Relaxed structures from a DFT study of these cases:
- rutile TiO2 with 2 Gd for Ti and 1 O vacancy in 8 formula units; lowest arrangement found, stress-free
- anatase TiO2 with 2 Gd for Ti and 1 O vacancy in 8 formula units; lowest arrangement found, stress-free
- α-PbO2-type TiO2 with 2 Gd for Ti and 1 O vacancy in 8 formula units; lowest arrangement found, stress-free
- brookite TiO2 with 2 Gd for Ti and 1 O vacancy in 8 formula units; lowest arrangement found, stress-free

They can include metastable forms, forms that only their symmetry keeps from distorting, and reference structures, such as a clean host or a free molecule. Many lattices were held, and may come from another functional. Learned potentials proposed many of the starting structures, and made any amorphous part.

A crystal, started in the rutile structure (Gd2Ti6O15), relaxed in PBEsol with the lattice free:
{"group": "Imm2", "cell": {"a": 6.34, "b": 12.571, "c": 7.157}, "sites": [["Gd", "4d", 0, 0.2496, 0.9685], ["O", "2a", 0, 0, 0.3108], ["O", "2a", 0, 0, 0.6748], ["O", "2b", 0, 0.5, 0.3188], ["O", "4d", 0, 0.2441, 0.6537], ["O", "4d", 0, 0.2512, 0.303], ["O", "8e", 0.2, 0.3936, 0.9938], ["O", "8e", 0.2142, 0.1077, 0.0145], ["Ti", "2a", 0, 0, 0.0613], ["Ti", "2b", 0, 0.5, 0.0644], ["Ti", "4d", 0, 0.1156, 0.5141], ["Ti", "4d", 0, 0.3576, 0.4633]]}

A crystal, started in the rutile structure (Gd2Ti6O15), relaxed in r2SCAN+rVV10 with the lattice free:
{"group": "C2", "cell": {"a": 14.102, "b": 7.128, "c": 6.331, "beta": 116.39}, "sites": [["Gd", "4c", 0.2496, 0.2794, 0.2686], ["O", "2a", 0, 0.5712, 0], ["O", "2a", 0, 0.9388, 0], ["O", "2b", 0, 0.4329, 0.5], ["O", "4c", 0.1031, 0.7598, 0.4], ["O", "4c", 0.104, 0.2281, 0.3254], ["O", "4c", 0.1096, 0.7557, 0.8072], ["O", "4c", 0.111, 0.2379, 0.9028], ["O", "4c", 0.2431, 0.5952, 0.2461], ["O", "4c", 0.2475, 0.4453, 0.7337], ["Ti", "2a", 0, 0.1889, 0], ["Ti", "2b", 0, 0.6881, 0.5], ["Ti", "4c", 0.1153, 0.7343, 0.1111], ["Ti", "4c", 0.1416, 0.2849, 0.6456]]}

A crystal, started in the rutile structure (Gd2Ti6O15), relaxed in LDA with the lattice free:
{"group": "C2", "cell": {"a": 13.921, "b": 7.051, "c": 6.272, "beta": 116.26}, "sites": [["Gd", "4c", 0.2494, 0.2801, 0.2875], ["O", "2a", 0, 0.5702, 0], ["O", "2a", 0, 0.9377, 0], ["O", "2b", 0, 0.4296, 0.5], ["O", "4c", 0.0997, 0.7612, 0.3937], ["O", "4c", 0.1004, 0.2244, 0.3281], ["O", "4c", 0.1129, 0.7525, 0.8066], ["O", "4c", 0.1144, 0.2441, 0.9132], ["O", "4c", 0.2443, 0.5954, 0.2501], ["O", "4c", 0.2489, 0.4451, 0.72], ["Ti", "2a", 0, 0.1903, 0], ["Ti", "2b", 0, 0.6865, 0.5], ["Ti", "4c", 0.1155, 0.7347, 0.1073], ["Ti", "4c", 0.1417, 0.2858, 0.6496]]}

A crystal, started in the columbite structure (2 Gd, 15 O and 6 Ti atoms), relaxed in PBEsol with the lattice free:
23
Lattice="0.2199 -0.1027 5.1203 4.6788 5.4062 0.0893 -4.8099 5.5186 -0.3134" pbc="T T T"
O -2.212 7.942 0.239
O -1.402 5.049 0.362
O 3.635 4.834 0.461
Ti -2.555 3.709 0.949
Ti 0.079 6.158 1.161
Gd 0.053 1.305 1.326
Ti 2.724 3.875 1.737
O 1.024 4.713 1.684
O -3.69 4.843 1.857
O 1.163 7.44 1.896
O -1.341 3.008 2.28
O -1.081 6.023 2.75
O 1.38 2.561 2.884
O 3.336 5.733 2.944
O -1.079 8.721 2.854
Ti 2.313 7.124 3.6
Ti -2.179 7.195 3.622
Gd -0.095 4.158 3.694
Ti 0.14 9.973 3.701
O -3.616 6.105 4.176
O 1.038 6.083 4.525
O 1.302 8.79 4.482
O -1.132 2.316 4.838

A crystal, started in the columbite structure (2 Gd, 15 O and 6 Ti atoms), loosely relaxed in r2SCAN+rVV10 with the lattice free:
23
Lattice="0.1984 -0.0906 5.1281 4.6787 5.4284 0.0831 -4.7627 5.5004 -0.283" pbc="T T T"
O -1.399 5.05 0.348
O -2.046 7.888 0.296
O 3.613 4.875 0.463
Ti -2.54 3.717 0.962
Ti 0.076 6.179 1.151
Gd 0.048 1.315 1.345
O 1.018 4.698 1.645
Ti 2.731 3.874 1.727
O -3.665 4.834 1.899
O 1.17 7.439 1.897
O -1.348 3.021 2.308
O -1.074 6.017 2.748
O 1.391 2.562 2.893
O -1.043 8.727 2.902
O 3.336 5.762 2.97
Ti 2.302 7.159 3.618
Gd -0.074 4.162 3.709
Ti -2.121 7.179 3.67
Ti 0.141 10.019 3.735
O -3.576 6.113 4.234
O 1.026 6.111 4.526
O 1.293 8.811 4.504
O -1.139 2.326 4.865

A crystal, started in the columbite structure (2 Gd, 15 O and 6 Ti atoms), loosely relaxed in LDA with the lattice free:
23
Lattice="0.1439 -0.0788 5.0474 4.6558 5.3442 0.0436 -4.6539 5.3419 -0.222" pbc="T T T"
O -1.385 4.929 0.29
O 3.553 4.809 0.404
O -1.541 7.566 0.417
Ti -2.487 3.629 0.96
Ti -0.069 6.224 1.062
Gd -0.004 1.28 1.361
O 0.992 4.599 1.542
Ti 2.684 3.878 1.741
O -3.623 4.701 1.926
O 1.158 7.29 1.881
O -1.333 2.93 2.302
O -1.066 5.82 2.698
O 1.437 2.495 2.781
O 3.246 5.586 2.864
O -0.987 8.499 2.979
Gd -0.013 4.051 3.645
Ti 2.227 7.046 3.557
Ti -1.974 6.972 3.715
Ti 0.137 9.86 3.704
O -3.527 6.035 4.256
O 0.975 6.004 4.432
O 1.291 8.626 4.426
O -1.157 2.259 4.803

A crystal, started in the brookite structure (Gd2Ti6O15), relaxed in PBEsol with the lattice free:
{"group": "P-1", "cell": {"a": 5.047, "b": 5.253, "c": 10.275, "alpha": 95.03, "beta": 93.21, "gamma": 95.58}, "sites": [["Gd", "2i", 0.1673, 0.9288, 0.8619], ["O", "1g", 0, 0.5, 0.5], ["O", "2i", 0.059, 0.9271, 0.3267], ["O", "2i", 0.0668, 0.4647, 0.2291], ["O", "2i", 0.2485, 0.1157, 0.0692], ["O", "2i", 0.295, 0.5992, 0.9715], ["O", "2i", 0.3956, 0.1955, 0.5294], ["O", "2i", 0.4142, 0.706, 0.711], ["O", "2i", 0.436, 0.2339, 0.7701], ["Ti", "2i", 0.1559, 0.399, 0.6487], ["Ti", "2i", 0.3633, 0.4577, 0.1212], ["Ti", "2i", 0.4114, 0.0088, 0.3629]]}

A crystal, started in the brookite structure (Gd2Ti6O15), loosely relaxed in r2SCAN+rVV10 with the lattice free:
{"group": "P-1", "cell": {"a": 5.036, "b": 5.245, "c": 10.307, "alpha": 95.18, "beta": 93.11, "gamma": 95.51}, "sites": [["Gd", "2i", 0.1697, 0.93, 0.8629], ["O", "1g", 0, 0.5, 0.5], ["O", "2i", 0.0553, 0.9319, 0.3298], ["O", "2i", 0.0652, 0.4678, 0.2293], ["O", "2i", 0.2514, 0.1151, 0.071], ["O", "2i", 0.2929, 0.5969, 0.9718], ["O", "2i", 0.4031, 0.2001, 0.5299], ["O", "2i", 0.4158, 0.7047, 0.7107], ["O", "2i", 0.438, 0.2328, 0.7701], ["Ti", "2i", 0.1578, 0.3986, 0.6474], ["Ti", "2i", 0.3622, 0.4598, 0.1219], ["Ti", "2i", 0.4088, 0.0104, 0.3634]]}

A crystal, started in the brookite structure (Gd2Ti6O15), loosely relaxed in LDA with the lattice free:
{"group": "P-1", "cell": {"a": 4.99, "b": 5.198, "c": 10.2, "alpha": 95.09, "beta": 93.27, "gamma": 95.46}, "sites": [["Gd", "2i", 0.1693, 0.9297, 0.8625], ["O", "1g", 0, 0.5, 0.5], ["O", "2i", 0.0546, 0.9292, 0.3274], ["O", "2i", 0.0657, 0.4651, 0.2289], ["O", "2i", 0.2514, 0.1121, 0.0708], ["O", "2i", 0.2931, 0.5962, 0.9705], ["O", "2i", 0.3986, 0.1982, 0.5294], ["O", "2i", 0.4162, 0.7045, 0.7115], ["O", "2i", 0.4394, 0.2329, 0.7699], ["Ti", "2i", 0.1591, 0.3987, 0.6483], ["Ti", "2i", 0.363, 0.4576, 0.1217], ["Ti", "2i", 0.409, 0.0096, 0.3626]]}
